Relaxed structures: Fm-3m NaCl(100) on P21/c SrNb2O6(011)

6 cells of NaCl(100) on 1 of SrNb2O6(011), with [011] along [100]; the film is strained by +4.8% and −2.1% in the plane and −0.4% along its normal. The learned potential PET-MAD placed the film on the substrate, for up to three pairs of terminations. DFT then relaxed up to 6 Å on each side of the interface, with the rest of the substrate held and the rest of the film rigid, and the same atoms of each slab alone.

The interface (42 Cl, 42 Na, 32 Nb, 96 O and 16 Sr atoms), relaxed in r2SCAN+rVV10:
228
Lattice="7.6884 0 0 0.068 12.3395 0 0 0 51.2" pbc="T T F"
Sr 5.852 2.685 6.518
O 0.457 5.996 6.577
O 3.548 5.989 6.565
Sr 2.015 7.868 6.769
O 2.014 10.557 7.102
O 0.277 3.164 7.44
O 3.728 3.166 7.438
O 5.855 11.012 7.55
O 4.09 8.848 7.738
O 7.626 8.851 7.73
O 0.28 0.423 7.815
O 3.631 0.425 7.84
O 5.845 4.806 7.814
Nb 0.127 10.934 7.839
Nb 3.847 10.937 7.843
Nb 0.146 4.992 8.005
Nb 3.846 4.99 8.001
O 5.824 1.787 8.671
O 2.001 5.1 8.738
Nb 0.125 2.006 9.223
Nb 3.98 2.013 9.22
O 2.005 8.199 9.324
O 4.329 6.471 9.445
O 1.997 2.018 9.533
O 7.382 6.472 9.455
Nb 0.076 8.268 9.545
Nb 4.057 8.282 9.554
O 0.316 10.611 9.624
O 3.693 10.611 9.632
O 4.153 3.711 9.964
O 7.526 3.698 9.954
O 5.856 8.841 9.962
O 4.259 0.98 10.809
O 7.381 0.97 10.787
Sr 5.862 11.292 10.855
Sr 5.845 5.147 11.121
Sr 1.992 4.251 11.153
O 3.563 8.536 11.519
O 0.425 8.552 11.53
Sr 2.012 10.64 11.556
O 1.949 0.755 12.288
O 0.333 5.719 12.422
O 3.654 5.716 12.418
O 5.832 7.374 12.744
O 4.205 11.376 12.676
O 7.525 11.377 12.682
Nb 3.713 1.162 12.757
Nb 7.643 1.193 12.786
O 0.43 3.023 12.875
O 3.501 3.029 12.905
O 5.798 1.372 13.074
Nb 3.748 7.507 13.101
Nb 7.677 7.501 13.059
O 5.842 4.389 13.576
O 1.983 7.645 13.707
Nb 0.148 4.532 14.223
Nb 4.077 4.527 14.182
O 2.026 10.661 14.208
O 4.323 9.005 14.377
O 7.394 9.01 14.407
O 1.992 4.659 14.538
Nb 0.182 10.841 14.497
Nb 4.111 10.871 14.526
O 0.299 0.656 14.601
O 3.62 0.657 14.607
O 4.171 6.318 14.865
O 7.491 6.314 14.861
O 5.876 11.279 14.994
Sr 5.804 1.401 15.763
O 4.289 3.545 15.776
O 7.36 3.524 15.754
Sr 1.986 6.813 16.148
Sr 5.838 7.75 16.116
Sr 1.952 0.822 16.501
O 0.464 11.039 16.51
O 3.535 11.017 16.488
O 1.949 3.284 17.27
O 0.333 8.248 17.403
O 3.654 8.245 17.399
O 4.137 1.566 17.657
O 7.457 1.567 17.663
Nb 3.713 3.691 17.738
O 5.832 9.903 17.726
Nb 7.643 3.722 17.767
O 0.43 5.553 17.857
O 3.501 5.558 17.887
Nb 7.677 10.03 18.041
O 5.798 3.901 18.055
Nb 3.748 10.036 18.082
O 5.842 6.918 18.557
O 1.983 10.174 18.688
O 1.958 0.851 19.189
Nb 0.148 7.061 19.204
Nb 4.077 7.056 19.163
O 4.323 11.534 19.358
O 7.394 11.539 19.388
Nb 0.114 1.03 19.478
Nb 4.043 1.061 19.507
O 1.992 7.188 19.519
O 0.299 3.185 19.582
O 3.62 3.186 19.588
O 4.171 8.847 19.846
O 7.491 8.843 19.842
O 5.808 1.468 19.975
Sr 5.811 3.922 20.743
O 7.396 6.034 20.751
O 4.266 6.052 20.761
Sr 1.978 9.364 21.128
Sr 5.83 10.282 21.088
O 3.469 1.267 21.437
Sr 1.958 3.337 21.443
O 0.398 1.282 21.465
O 1.967 5.765 22.303
O 0.332 10.831 22.323
O 3.633 10.824 22.309
O 5.757 0.136 22.628
O 4.136 4.018 22.7
O 7.499 4.015 22.705
Nb 3.764 6.248 22.754
Nb 0.04 6.263 22.766
O 0.449 8.077 22.865
O 3.494 8.081 22.877
Nb 3.723 0.233 23.004
Nb 7.609 0.236 22.98
O 5.817 6.389 22.99
O 5.826 9.469 23.495
O 1.923 0.439 23.589
Nb 4.011 9.618 24.201
Nb 7.691 9.619 24.208
O 4.247 1.784 24.298
O 7.338 1.789 24.322
Nb 3.984 3.606 24.507
Nb 7.706 3.606 24.507
O 1.979 9.716 24.55
O 1.964 3.482 24.585
O 0.248 5.712 24.593
O 3.674 5.718 24.587
O 4.163 11.444 24.767
O 7.481 11.444 24.771
O 5.803 4.041 25.161
Sr 5.807 6.662 25.599
O 4.318 8.687 25.712
O 7.325 8.681 25.703
Sr 1.971 11.881 25.839
Na 5.751 0.505 25.893
Na 1.982 7.773 26.195
Cl 3.753 2.85 27.259
Cl 0.173 2.86 27.262
Na 5.841 9.507 27.563
Na 1.961 4.769 27.974
Cl 3.967 6.498 27.956
Cl 7.643 6.506 27.958
Cl 3.903 11.549 27.987
Cl 0.074 11.56 28.002
Na 5.804 4.401 28.132
Na 1.951 1.168 28.481
Cl 5.827 8.994 30.601
Cl 1.953 4.705 30.719
Na 0.065 6.971 30.697
Na 3.884 6.973 30.695
Na 0.06 11.024 30.725
Na 3.922 11.024 30.72
Cl 5.799 4.782 30.805
Cl 1.982 8.972 30.813
Cl 5.779 0.802 30.856
Na 3.93 2.766 30.948
Na 7.649 2.761 30.947
Cl 1.938 0.823 30.97
Na 1.936 0.744 33.593
Na 5.78 0.744 33.593
Cl 0.025 2.8 33.593
Cl 3.869 2.8 33.593
Na 1.958 4.857 33.593
Na 5.803 4.857 33.593
Cl 0.048 6.914 33.593
Cl 3.892 6.914 33.593
Na 1.981 8.97 33.593
Na 5.825 8.97 33.593
Cl 0.07 11.027 33.593
Cl 3.914 11.027 33.593
Cl 1.936 0.744 36.357
Cl 5.78 0.744 36.357
Na 0.025 2.8 36.357
Na 3.869 2.8 36.357
Cl 1.958 4.857 36.357
Cl 5.803 4.857 36.357
Na 0.048 6.914 36.357
Na 3.892 6.914 36.357
Cl 1.981 8.97 36.357
Cl 5.825 8.97 36.357
Na 0.07 11.027 36.357
Na 3.914 11.027 36.357
Na 1.936 0.744 39.122
Na 5.78 0.744 39.122
Cl 0.025 2.8 39.122
Cl 3.869 2.8 39.122
Na 1.958 4.857 39.122
Na 5.803 4.857 39.122
Cl 0.048 6.914 39.122
Cl 3.892 6.914 39.122
Na 1.981 8.97 39.122
Na 5.825 8.97 39.122
Cl 0.07 11.027 39.122
Cl 3.914 11.027 39.122
Cl 1.937 0.742 41.875
Cl 5.781 0.742 41.875
Na 0.037 2.805 41.905
Na 3.881 2.805 41.905
Cl 1.96 4.855 41.875
Cl 5.804 4.855 41.875
Na 0.06 6.918 41.905
Na 3.904 6.918 41.905
Cl 1.983 8.968 41.875
Cl 5.827 8.968 41.875
Na 0.083 11.031 41.905
Na 3.927 11.031 41.905
Na 1.94 0.742 44.599
Na 5.784 0.742 44.599
Na 1.963 4.855 44.599
Na 5.807 4.855 44.599
Na 1.985 8.968 44.599
Na 5.829 8.968 44.599
Cl 0.028 2.796 44.702
Cl 3.872 2.796 44.702
Cl 0.05 6.909 44.702
Cl 3.895 6.909 44.702
Cl 0.073 11.023 44.702
Cl 3.917 11.023 44.702

The strained slab of Fm-3m NaCl(100) alone (42 Cl and 42 Na atoms), relaxed in r2SCAN+rVV10:
84
Lattice="7.6884 0 0 0.068 12.3395 0 0 0 30.24" pbc="T T F"
Cl 0.032 2.805 6.779
Cl 3.877 2.809 6.778
Cl 0.048 6.912 6.776
Cl 3.892 6.919 6.783
Cl 0.075 11.031 6.779
Cl 3.921 11.032 6.782
Na 1.942 0.748 6.881
Na 5.788 0.752 6.885
Na 1.968 4.867 6.882
Na 5.816 4.871 6.885
Na 1.989 8.974 6.879
Na 5.831 8.975 6.888
Cl 1.935 0.748 9.601
Cl 5.781 0.751 9.602
Na 0.024 2.808 9.568
Na 3.872 2.808 9.561
Cl 1.956 4.863 9.602
Cl 5.801 4.863 9.602
Na 0.051 6.92 9.568
Na 3.887 6.917 9.568
Cl 1.983 8.975 9.599
Cl 5.829 8.977 9.603
Na 0.071 11.032 9.568
Na 3.914 11.034 9.568
Na 1.933 0.752 12.354
Na 5.777 0.752 12.354
Cl 0.022 2.809 12.354
Cl 3.866 2.809 12.354
Na 1.955 4.865 12.354
Na 5.8 4.865 12.354
Cl 0.045 6.922 12.354
Cl 3.889 6.922 12.354
Na 1.978 8.978 12.354
Na 5.822 8.978 12.354
Cl 0.067 11.035 12.354
Cl 3.912 11.035 12.354
Cl 1.933 0.752 15.119
Cl 5.777 0.752 15.119
Na 0.022 2.809 15.119
Na 3.866 2.809 15.119
Cl 1.955 4.865 15.119
Cl 5.8 4.865 15.119
Na 0.045 6.922 15.119
Na 3.889 6.922 15.119
Cl 1.978 8.978 15.119
Cl 5.822 8.978 15.119
Na 0.067 11.035 15.119
Na 3.912 11.035 15.119
Na 1.933 0.752 17.884
Na 5.777 0.752 17.884
Cl 0.022 2.809 17.884
Cl 3.866 2.809 17.884
Na 1.955 4.865 17.884
Na 5.8 4.865 17.884
Cl 0.045 6.922 17.884
Cl 3.889 6.922 17.884
Na 1.978 8.978 17.884
Na 5.822 8.978 17.884
Cl 0.067 11.035 17.884
Cl 3.912 11.035 17.884
Cl 1.934 0.75 20.637
Cl 5.779 0.75 20.637
Cl 1.957 4.863 20.637
Cl 5.801 4.863 20.637
Cl 1.98 8.976 20.637
Cl 5.824 8.976 20.637
Na 0.034 2.813 20.666
Na 3.878 2.813 20.666
Na 0.057 6.926 20.666
Na 3.901 6.926 20.666
Na 0.08 11.039 20.666
Na 3.924 11.039 20.666
Na 1.937 0.75 23.36
Na 5.781 0.75 23.36
Na 1.96 4.863 23.36
Na 5.804 4.863 23.36
Na 1.982 8.976 23.36
Na 5.827 8.976 23.36
Cl 0.025 2.804 23.464
Cl 3.869 2.804 23.464
Cl 0.047 6.917 23.464
Cl 3.892 6.917 23.464
Cl 0.07 11.031 23.464
Cl 3.914 11.031 23.464

The interface (42 Cl, 42 Na, 32 Nb, 96 O and 16 Sr atoms), relaxed in r2SCAN+rVV10:
228
Lattice="7.6884 0 0 0.068 12.3395 0 0 0 51.84" pbc="T T F"
O 0.423 5.968 6.742
O 3.599 5.958 6.744
Sr 1.991 1.761 6.758
Sr 2.027 7.786 6.99
O 2.042 10.534 7.236
O 0.285 3.145 7.616
O 3.701 3.142 7.617
O 5.856 10.974 7.798
O 0.355 0.368 7.85
O 3.623 0.388 7.886
O 4.095 8.832 7.94
O 7.663 8.843 7.919
Nb 0.084 10.879 8.025
Nb 3.833 10.868 8.025
Nb 0.107 4.96 8.165
Nb 3.9 4.954 8.172
O 5.848 4.943 8.282
O 5.847 1.675 8.9
O 2.004 5.086 8.881
Nb 0.034 1.985 9.404
Nb 4.052 1.98 9.379
O 1.982 1.916 9.463
O 2.015 8.249 9.543
O 4.233 6.468 9.707
O 7.479 6.474 9.702
Nb 0.081 8.264 9.773
Nb 4.036 8.268 9.783
O 0.306 10.637 9.81
O 3.672 10.629 9.816
O 4.156 3.649 10.162
O 7.541 3.649 10.171
O 5.862 8.827 10.152
O 7.411 0.945 10.989
O 4.222 0.958 10.994
Sr 5.855 11.293 11.047
Sr 1.999 4.279 11.315
Sr 5.846 5.15 11.277
O 0.429 8.57 11.735
O 3.57 8.565 11.731
Sr 2.008 10.664 11.748
O 1.949 0.755 12.483
O 0.333 5.719 12.617
O 3.654 5.716 12.613
O 5.832 7.374 12.94
O 4.205 11.376 12.871
O 7.525 11.377 12.877
Nb 3.713 1.162 12.952
Nb 7.643 1.193 12.981
O 0.43 3.023 13.07
O 3.501 3.029 13.101
O 5.798 1.372 13.27
Nb 3.748 7.507 13.296
Nb 7.677 7.501 13.255
O 5.842 4.389 13.771
O 1.983 7.645 13.902
Nb 0.148 4.532 14.418
Nb 4.077 4.527 14.377
O 2.026 10.661 14.403
O 4.323 9.005 14.572
O 7.394 9.01 14.602
O 1.992 4.659 14.733
Nb 0.182 10.841 14.692
Nb 4.111 10.871 14.721
O 0.299 0.656 14.796
O 3.62 0.657 14.802
O 4.171 6.318 15.06
O 7.491 6.314 15.056
O 5.876 11.279 15.189
O 7.36 3.524 15.949
Sr 5.804 1.401 15.958
O 4.289 3.545 15.971
Sr 1.986 6.813 16.343
Sr 5.838 7.75 16.311
Sr 1.952 0.822 16.696
O 0.464 11.039 16.705
O 3.535 11.017 16.683
O 1.949 3.284 17.465
O 0.333 8.248 17.598
O 3.654 8.245 17.594
O 4.137 1.566 17.852
O 7.457 1.567 17.858
Nb 3.713 3.691 17.933
O 5.832 9.903 17.921
Nb 7.643 3.722 17.962
O 0.43 5.553 18.052
O 3.501 5.558 18.082
Nb 7.677 10.03 18.236
O 5.798 3.901 18.251
Nb 3.748 10.036 18.277
O 5.842 6.918 18.752
O 1.983 10.174 18.883
O 1.958 0.851 19.384
Nb 0.148 7.061 19.399
Nb 4.077 7.056 19.358
O 4.323 11.534 19.553
O 7.394 11.539 19.584
Nb 0.114 1.03 19.673
Nb 4.043 1.061 19.702
O 1.992 7.188 19.715
O 0.299 3.185 19.777
O 3.62 3.186 19.783
O 4.171 8.847 20.041
O 7.491 8.843 20.037
O 5.808 1.468 20.171
Sr 5.821 3.908 20.916
O 4.255 6.009 20.925
O 7.397 6.002 20.92
Sr 1.97 9.414 21.385
Sr 5.821 10.263 21.367
Sr 1.972 3.295 21.596
O 0.355 1.27 21.664
O 3.511 1.253 21.651
O 1.968 5.765 22.486
O 0.272 10.88 22.533
O 3.666 10.879 22.528
O 4.136 3.964 22.832
O 7.548 3.953 22.845
Nb 0.071 6.297 22.896
Nb 3.798 6.295 22.883
O 0.336 8.094 22.999
O 3.594 8.098 22.982
O 5.764 0.26 23.125
O 5.811 6.307 23.101
Nb 0.006 0.249 23.248
Nb 3.682 0.249 23.273
O 1.9 0.538 23.765
O 5.81 9.453 23.827
O 1.967 9.636 24.422
Nb 3.92 9.639 24.489
Nb 7.717 9.641 24.515
Nb 0.061 3.681 24.631
Nb 4.001 3.698 24.624
O 4.152 1.837 24.654
O 7.39 1.85 24.689
O 0.182 5.723 24.739
O 3.73 5.73 24.728
O 1.989 3.588 24.876
O 4.102 11.445 25.04
O 7.525 11.445 25.048
O 5.814 4.023 25.377
Sr 5.802 6.791 25.647
Sr 5.736 0.514 25.939
O 4.168 8.635 25.961
O 7.401 8.66 25.99
Na 3.243 8.608 28.013
Na 7.31 8.823 28.251
Cl 5.227 2.376 28.35
Cl 1.354 2.504 28.401
Cl 1.324 6.515 28.43
Cl 5.429 11.016 28.366
Na 3.215 0.42 28.539
Na 3.204 4.566 28.524
Cl 5.228 6.449 28.485
Cl 1.542 10.75 28.523
Na 7.143 4.489 28.578
Na 7.412 0.394 28.807
Cl 3.333 4.533 31.241
Na 1.417 6.648 31.18
Na 5.268 6.637 31.246
Cl 3.381 8.652 31.173
Cl 7.186 8.682 31.177
Na 5.274 10.708 31.187
Cl 3.301 0.459 31.256
Na 1.408 2.521 31.273
Na 5.227 2.48 31.254
Cl 7.155 4.522 31.268
Na 1.48 10.653 31.26
Cl 7.166 0.457 31.362
Na 3.31 0.438 34.019
Na 7.155 0.438 34.019
Cl 1.4 2.494 34.019
Cl 5.244 2.494 34.019
Na 3.333 4.551 34.019
Na 7.177 4.551 34.019
Cl 1.422 6.607 34.019
Cl 5.266 6.607 34.019
Na 3.356 8.664 34.019
Na 7.2 8.664 34.019
Cl 1.445 10.72 34.019
Cl 5.289 10.72 34.019
Cl 3.31 0.438 36.784
Cl 7.155 0.438 36.784
Na 1.4 2.494 36.784
Na 5.244 2.494 36.784
Cl 3.333 4.551 36.784
Cl 7.177 4.551 36.784
Na 1.422 6.607 36.784
Na 5.266 6.607 36.784
Cl 3.356 8.664 36.784
Cl 7.2 8.664 36.784
Na 1.445 10.72 36.784
Na 5.289 10.72 36.784
Na 3.31 0.438 39.549
Na 7.155 0.438 39.549
Cl 1.4 2.494 39.549
Cl 5.244 2.494 39.549
Na 3.333 4.551 39.549
Na 7.177 4.551 39.549
Cl 1.422 6.607 39.549
Cl 5.266 6.607 39.549
Na 3.356 8.664 39.549
Na 7.2 8.664 39.549
Cl 1.445 10.72 39.549
Cl 5.289 10.72 39.549
Cl 3.312 0.436 42.302
Cl 7.156 0.436 42.302
Na 1.412 2.499 42.331
Na 5.256 2.499 42.331
Cl 3.335 4.549 42.302
Cl 7.179 4.549 42.302
Na 1.435 6.612 42.331
Na 5.279 6.612 42.331
Cl 3.357 8.662 42.302
Cl 7.201 8.662 42.302
Na 1.457 10.725 42.331
Na 5.301 10.725 42.331
Na 3.315 0.435 45.025
Na 7.159 0.435 45.025
Na 3.337 4.549 45.025
Na 7.181 4.549 45.025
Na 3.36 8.662 45.025
Na 7.204 8.662 45.025
Cl 1.403 2.49 45.129
Cl 5.247 2.49 45.129
Cl 1.425 6.603 45.129
Cl 5.269 6.603 45.129
Cl 1.448 10.716 45.129
Cl 5.292 10.716 45.129
